Relaxed point defects in MgAl2O4 (Pnma)

Each is one defect in a periodic cell, named by the atoms that it adds and removes. Nearby atoms may have rearranged, and its site needn't be the most stable one. Unless it was free, the lattice is the bulk crystal's, which may come from another functional.

One O vacancy (Al32Mg16O63), relaxed in r2SCAN:
111
Lattice="-8.6619 -5.5677 0 8.6619 -5.5677 0 0 16.7032 9.9321" pbc="T T T"
O 1.041 -9.046 0.287
O 1.043 -6.263 0.279
O 1.043 -3.48 0.279
O 1.041 -0.698 0.287
O -5.098 -6.265 0.706
O 3.57 -6.264 0.705
O -5.098 -3.479 0.706
O 3.57 -3.48 0.705
Al -0.75 -6.262 1.016
Al -0.75 -3.481 1.016
Al 7.92 -3.483 1.033
Al -0.742 -0.693 1.033
Al -3.837 -4.872 1.164
Al 4.842 -4.872 1.161
Al -3.824 -2.089 1.16
Al 4.838 -2.086 1.16
Mg 2.123 -4.872 1.513
Mg -6.539 -2.088 1.509
Mg 2.123 -2.088 1.509
Mg 2.092 0.696 1.543
O -2.592 -6.262 1.674
O -2.592 -3.482 1.674
O 6.076 -3.479 1.674
O -2.586 -0.696 1.674
O -0.309 -4.872 2.136
O -0.308 -2.093 2.14
O 8.354 -2.083 2.14
O -0.295 0.696 2.162
O -4.636 -2.088 2.824
O 4.026 -2.088 2.824
O -4.64 0.696 2.821
O 4.011 0.696 2.83
O 1.741 -3.482 3.289
O -6.921 -0.694 3.289
O 1.742 -0.704 3.294
O 1.742 2.096 3.294
Mg -2.221 -2.094 3.449
Mg -2.199 0.696 3.447
Mg -2.221 3.486 3.449
Mg 6.447 0.696 3.453
Al 0.506 -2.09 3.801
Al -8.16 0.696 3.802
Al 0.506 3.482 3.801
Al -5.081 -0.695 3.941
Al 3.568 -0.7 3.946
Al 0.511 0.696 3.882
Al -5.081 2.087 3.941
Al 3.568 2.092 3.946
O -0.775 -0.707 4.258
O -0.775 2.098 4.258
O 7.89 2.085 4.259
O -0.772 4.874 4.259
O -3.291 -0.694 4.679
O -3.291 2.086 4.679
O 5.359 2.081 4.684
O -3.303 4.879 4.684
O 3.25 0.696 5.274
O -5.37 3.474 5.26
O 3.292 3.486 5.26
O 3.289 6.264 5.258
O -7.896 3.471 5.656
O 0.766 3.489 5.656
O 0.76 6.264 5.662
Al -3.576 3.477 5.995
Al 5.086 3.482 5.995
Al -3.583 6.264 5.999
Al 5.08 6.264 5.992
Al -0.494 2.07 6.107
Al -0.511 4.869 6.12
Al 8.168 4.889 6.107
Al -0.511 7.658 6.12
Mg 2.223 2.112 6.495
Mg -6.439 4.848 6.495
Mg 2.203 4.879 6.475
Mg 2.203 7.648 6.475
O -1.735 3.475 6.639
O -1.741 6.264 6.642
O -1.735 9.053 6.639
O 6.919 6.264 6.653
O -4.019 4.87 7.116
O 4.648 4.873 7.118
O -4.019 7.657 7.116
O 4.648 7.655 7.118
O 0.316 4.872 7.782
O -8.308 7.645 7.755
O 0.316 7.656 7.782
O 0.354 10.451 7.755
O 2.591 6.264 8.257
O -6.066 9.05 8.26
O 2.596 9.046 8.26
O 2.606 11.831 8.273
Mg -2.114 4.87 8.423
Mg -2.114 7.657 8.423
Mg 6.527 7.654 8.411
Mg -2.135 10.441 8.411
Al -4.83 7.655 8.781
Al 3.821 7.654 8.778
Al -4.84 10.441 8.778
Al 3.832 10.44 8.781
Al 0.755 6.264 8.906
Al -7.906 9.047 8.9
Al 0.756 9.049 8.9
Al 0.765 11.831 8.899
O -3.565 9.048 9.235
O 5.097 9.047 9.235
O -3.571 11.831 9.237
O 5.104 11.831 9.236
O -1.034 6.264 9.648
O -1.035 9.054 9.631
O -1.034 11.831 9.624
O -1.035 14.609 9.631
